Relaxed structures: Cu3Au(111) on PbF2(111) (fluorite structure)

The metal film is strained to fit the substrate, and the learned potential PET-MAD placed it. DFT then relaxed the substrate's upper half and the film's two nearest planes, with the rest of the film rigid.

The interface (16 Au, 48 Cu, 42 F and 21 Pb atoms), relaxed in r2SCAN+rVV10:
127
Lattice="-10.4134 3.6073 0 -8.3307 -7.2146 0 0 0 27.6909" pbc="T T F"
F -12.498 -4.811 5.5
F -8.332 -4.811 5.5
F -14.58 -1.204 5.5
F -10.415 -1.204 5.5
F -6.25 -1.204 5.5
F -2.084 -1.204 5.5
F -8.332 2.404 5.5
Pb -10.418 -6.015 6.155
Pb -16.666 -2.408 6.155
Pb -12.5 -2.408 6.155
Pb -8.335 -2.408 6.155
Pb -4.17 -2.408 6.155
Pb -10.418 1.2 6.155
Pb -6.252 1.2 6.155
F -14.58 -3.608 7.05
F -10.415 -3.609 7.05
F -6.249 -3.608 7.05
F -12.497 -0.001 7.05
F -8.332 -0.001 7.05
F -4.167 -0.001 7.05
F -0.001 -0.001 7.05
F -10.415 -6.014 8.611
F -16.663 -2.406 8.611
F -12.498 -2.406 8.611
F -8.333 -2.406 8.611
F -4.167 -2.406 8.611
F -10.415 1.201 8.611
F -6.25 1.201 8.611
Pb -14.579 -3.607 9.525
Pb -10.413 -3.607 9.525
Pb -6.248 -3.607 9.525
Pb -12.496 0 9.525
Pb -8.331 0 9.525
Pb -4.165 0 9.525
Pb 0 0 9.525
F -12.487 -4.8 10.387
F -14.575 -1.189 10.365
F -10.43 -1.232 10.374
F -6.254 -1.227 10.389
F -2.047 -1.207 10.37
F -8.348 2.413 10.395
F -8.325 -4.805 10.453
F -10.516 -3.721 12.046
F -10.319 3.552 12.049
F -6.149 -3.563 12.055
F -14.679 -3.373 12.126
F -12.577 0.025 12.091
F -8.491 -0.035 12.069
F -3.907 -0.042 12.095
F -6.224 1.216 12.071
Pb -6.289 -1.097 12.834
Pb -12.547 -4.907 12.881
Pb -8.33 -4.79 12.892
Pb -10.428 -1.316 12.904
Pb -1.964 -1.188 12.949
Pb -8.231 2.352 12.859
Pb -14.609 -1.14 12.966
F -8.293 -2.398 13.105
F -10.377 -5.976 13.669
F -16.79 -2.462 13.756
F -12.675 -2.36 13.859
F -10.317 0.91 13.881
F -3.938 -2.134 14.079
Au -5.917 1.031 15.725
Cu -17.277 -2.682 15.81
Au -10.039 -2.571 15.827
Cu -12.639 -1.606 15.826
Cu -10.705 0.155 15.839
Cu -9.719 -5.273 15.866
Cu -7.428 -3.332 15.934
Cu -5.513 -1.675 15.891
Au -15.304 -0.8 15.899
Cu -7.892 -0.838 15.929
Cu -13.16 0.948 15.872
Cu -8.425 2.023 15.94
Au -11.153 2.896 15.877
Cu -12.134 -4.469 15.965
Cu -14.854 -3.56 15.955
Cu -3.323 0.276 15.955
Au -7.999 -4.997 17.837
Cu -10.591 -4.047 17.916
Au -13.202 -3.152 17.892
Cu -5.902 -3.179 17.93
Cu -15.82 -2.287 17.924
Cu -8.557 -2.27 17.941
Au -3.838 -1.378 17.877
Cu -11.13 -1.345 17.863
Cu -13.694 -0.477 17.89
Cu -6.414 -0.432 17.913
Au -9.056 0.429 17.874
Cu -1.751 0.431 17.934
Cu -11.657 1.329 17.892
Cu -4.424 1.322 17.931
Cu -6.915 2.178 17.937
Cu -9.551 3.147 17.896
Cu -8.521 -6.483 19.938
Au -11.125 -5.581 19.938
Cu -13.728 -4.679 19.938
Cu -6.439 -4.679 19.938
Au -16.331 -3.777 19.938
Cu -9.042 -3.777 19.938
Cu -11.645 -2.875 19.938
Cu -4.356 -2.875 19.938
Cu -14.248 -1.974 19.938
Au -6.959 -1.974 19.938
Cu -9.563 -1.072 19.938
Cu -2.273 -1.072 19.938
Au -12.166 -0.17 19.938
Cu -4.877 -0.17 19.938
Cu -7.48 0.732 19.938
Cu -10.083 1.634 19.938
Cu -9.563 -5.28 22.084
Cu -12.166 -4.378 22.084
Cu -14.769 -3.477 22.084
Cu -7.48 -3.477 22.084
Cu -17.372 -2.575 22.084
Au -10.083 -2.575 22.084
Cu -12.687 -1.673 22.084
Cu -5.397 -1.673 22.084
Au -15.29 -0.771 22.084
Cu -8.001 -0.771 22.084
Cu -10.604 0.131 22.084
Cu -3.315 0.131 22.084
Cu -13.207 1.033 22.084
Au -5.918 1.032 22.084
Cu -8.521 1.934 22.084
Au -11.125 2.836 22.084

The substrate's slab alone (42 F and 21 Pb atoms), relaxed in r2SCAN+rVV10:
63
Lattice="-10.4134 3.6073 0 -8.3307 -7.2146 0 0 0 27.6909" pbc="T T F"
F -12.498 -4.811 5.5
F -8.332 -4.811 5.5
F -14.58 -1.204 5.5
F -10.415 -1.204 5.5
F -6.25 -1.204 5.5
F -2.084 -1.204 5.5
F -8.332 2.404 5.5
Pb -10.418 -6.015 6.155
Pb -16.666 -2.408 6.155
Pb -12.5 -2.408 6.155
Pb -8.335 -2.408 6.155
Pb -4.17 -2.408 6.155
Pb -10.418 1.2 6.155
Pb -6.252 1.2 6.155
F -14.58 -3.608 7.05
F -10.415 -3.609 7.05
F -6.249 -3.608 7.05
F -12.497 -0.001 7.05
F -8.332 -0.001 7.05
F -4.167 -0.001 7.05
F -0.001 -0.001 7.05
F -10.415 -6.014 8.611
F -16.663 -2.406 8.611
F -12.498 -2.406 8.611
F -8.333 -2.406 8.611
F -4.167 -2.406 8.611
F -10.415 1.201 8.611
F -6.25 1.201 8.611
Pb -14.579 -3.607 9.525
Pb -10.413 -3.607 9.525
Pb -6.248 -3.607 9.525
Pb -12.496 0 9.525
Pb -8.331 0 9.525
Pb -4.165 0 9.525
Pb 0 0 9.525
F -12.497 -4.816 10.445
F -8.335 -4.811 10.429
F -14.582 -1.2 10.442
F -10.412 -1.201 10.44
F -6.255 -1.199 10.435
F -2.085 -1.203 10.441
F -8.323 2.405 10.441
F -18.708 -3.594 11.996
F -14.576 -3.577 12.003
F -10.419 -3.618 11.995
F -6.276 -3.588 11.994
F -12.493 -0.008 11.997
F -8.335 0.004 12
F -4.159 -0.007 12.002
Pb -12.485 -4.814 12.882
Pb -8.328 -4.81 12.894
Pb -14.559 -1.226 12.9
Pb -10.414 -1.18 12.897
Pb -6.277 -1.198 12.881
Pb -2.118 -1.206 12.898
Pb -8.339 2.416 12.893
F -10.42 -6.014 13.537
F -16.66 -2.394 13.543
F -12.486 -2.401 13.539
F -4.149 -2.402 13.524
F -10.411 1.204 13.519
F -6.244 1.209 13.479
F -8.334 -2.399 13.558

The substrate's slab alone (42 F and 21 Pb atoms), relaxed in r2SCAN+rVV10:
63
Lattice="-10.4134 3.6073 0 -8.3307 -7.2146 0 0 0 27.6909" pbc="T T F"
F -12.498 -4.811 5.5
F -8.332 -4.811 5.5
F -14.58 -1.204 5.5
F -10.415 -1.204 5.5
F -6.25 -1.204 5.5
F -2.084 -1.204 5.5
F -8.332 2.404 5.5
Pb -10.418 -6.015 6.155
Pb -16.666 -2.408 6.155
Pb -12.5 -2.408 6.155
Pb -8.335 -2.408 6.155
Pb -4.17 -2.408 6.155
Pb -10.418 1.2 6.155
Pb -6.252 1.2 6.155
F -14.58 -3.608 7.05
F -10.415 -3.609 7.05
F -6.249 -3.608 7.05
F -12.497 -0.001 7.05
F -8.332 -0.001 7.05
F -4.167 -0.001 7.05
F -0.001 -0.001 7.05
F -10.415 -6.014 8.611
F -16.663 -2.406 8.611
F -12.498 -2.406 8.611
F -8.333 -2.406 8.611
F -4.167 -2.406 8.611
F -10.415 1.201 8.611
F -6.25 1.201 8.611
Pb -14.579 -3.607 9.525
Pb -10.413 -3.607 9.525
Pb -6.248 -3.607 9.525
Pb -12.496 0 9.525
Pb -8.331 0 9.525
Pb -4.165 0 9.525
Pb 0 0 9.525
F -12.498 -4.811 10.438
F -8.333 -4.811 10.438
F -14.581 -1.204 10.438
F -10.415 -1.204 10.438
F -6.25 -1.204 10.438
F -2.085 -1.204 10.438
F -8.333 2.403 10.438
F -14.582 -3.61 11.998
F -10.416 -3.61 11.998
F -6.251 -3.61 11.998
F -12.499 -0.003 11.998
F -8.333 -0.003 11.998
F -4.168 -0.003 11.998
F -0.003 -0.003 11.998
Pb -12.5 -4.812 12.891
Pb -8.335 -4.812 12.891
Pb -14.583 -1.204 12.891
Pb -10.417 -1.204 12.891
Pb -6.252 -1.204 12.891
Pb -2.087 -1.204 12.891
Pb -8.335 2.403 12.891
F -10.417 -6.015 13.55
F -16.665 -2.408 13.55
F -12.499 -2.408 13.55
F -8.334 -2.408 13.55
F -4.169 -2.408 13.55
F -10.417 1.199 13.55
F -6.251 1.199 13.55

The strained film alone (16 Au and 48 Cu atoms), relaxed in r2SCAN+rVV10:
64
Lattice="-10.4134 3.6073 0 -8.3307 -7.2146 0 0 0 27.6909" pbc="T T F"
Au -9.924 -2.657 15.949
Au -15.131 -0.854 15.949
Au -5.759 0.95 15.949
Au -10.966 2.754 15.949
Cu -9.528 -5.387 16.058
Cu -11.924 -4.557 16.058
Cu -14.735 -3.583 16.058
Cu -7.279 -3.439 16.058
Cu -17.131 -2.754 16.058
Cu -5.363 -1.78 16.058
Cu -12.486 -1.635 16.058
Cu -7.759 -0.95 16.058
Cu -10.57 0.024 16.058
Cu -3.114 0.168 16.058
Cu -12.965 0.854 16.058
Cu -8.321 1.972 16.058
Au -7.841 -5.061 18.008
Au -13.048 -3.258 18.008
Au -3.676 -1.454 18.008
Au -8.882 0.35 18.008
Cu -10.433 -4.126 18.057
Cu -5.735 -3.284 18.057
Cu -8.395 -2.362 18.057
Cu -15.639 -2.323 18.057
Cu -10.942 -1.48 18.057
Cu -13.602 -0.559 18.057
Cu -6.267 -0.519 18.057
Cu -1.57 0.323 18.057
Cu -4.23 1.245 18.057
Cu -11.474 1.285 18.057
Cu -6.777 2.127 18.057
Cu -9.437 3.049 18.057
Cu -8.36 -6.563 20.073
Au -10.963 -5.661 20.074
Cu -13.566 -4.759 20.073
Cu -6.277 -4.759 20.073
Au -16.17 -3.857 20.074
Cu -8.88 -3.857 20.073
Cu -11.484 -2.955 20.073
Cu -4.194 -2.955 20.073
Cu -14.087 -2.054 20.073
Au -6.798 -2.054 20.074
Cu -9.401 -1.152 20.073
Cu -2.112 -1.152 20.073
Au -12.004 -0.25 20.074
Cu -4.715 -0.25 20.073
Cu -7.319 0.652 20.073
Cu -9.922 1.554 20.073
Cu -9.401 -5.36 22.219
Cu -12.004 -4.458 22.219
Cu -14.608 -3.557 22.219
Cu -7.318 -3.557 22.219
Cu -17.211 -2.655 22.219
Au -9.922 -2.655 22.219
Cu -12.525 -1.753 22.219
Cu -5.236 -1.753 22.219
Au -15.128 -0.851 22.219
Cu -7.839 -0.851 22.219
Cu -10.442 0.051 22.219
Cu -3.153 0.051 22.219
Cu -13.046 0.952 22.219
Au -5.756 0.953 22.219
Cu -8.36 1.854 22.219
Au -10.963 2.756 22.219
